Relaxed surfaces of ZrNbN (P4/nmm)

Miller indices refer to the conventional cell with roughly a = 3.3 Å, c = 8.1 Å. A slab's termination, or an adsorbate's site, needn't be the most stable one. Unless it was free, the lattice is the bulk crystal's, which may come from another functional.

A (001) slab (4 N, 4 Nb and 4 Zr atoms), relaxed in r2SCAN:
12
Lattice="3.3247 0 0 0 3.3247 0 0 0 28.5293" pbc="T T F"
N 0.831 0.831 7.499
Zr 2.494 2.494 7.704
Nb 0.831 0.831 9.693
Nb 2.494 2.494 11.008
Zr 0.831 0.831 13.123
N 2.494 2.494 13.183
N 0.831 0.831 15.346
Zr 2.494 2.494 15.406
Nb 0.831 0.831 17.521
Nb 2.494 2.494 18.836
Zr 0.831 0.831 20.825
N 2.494 2.494 21.03
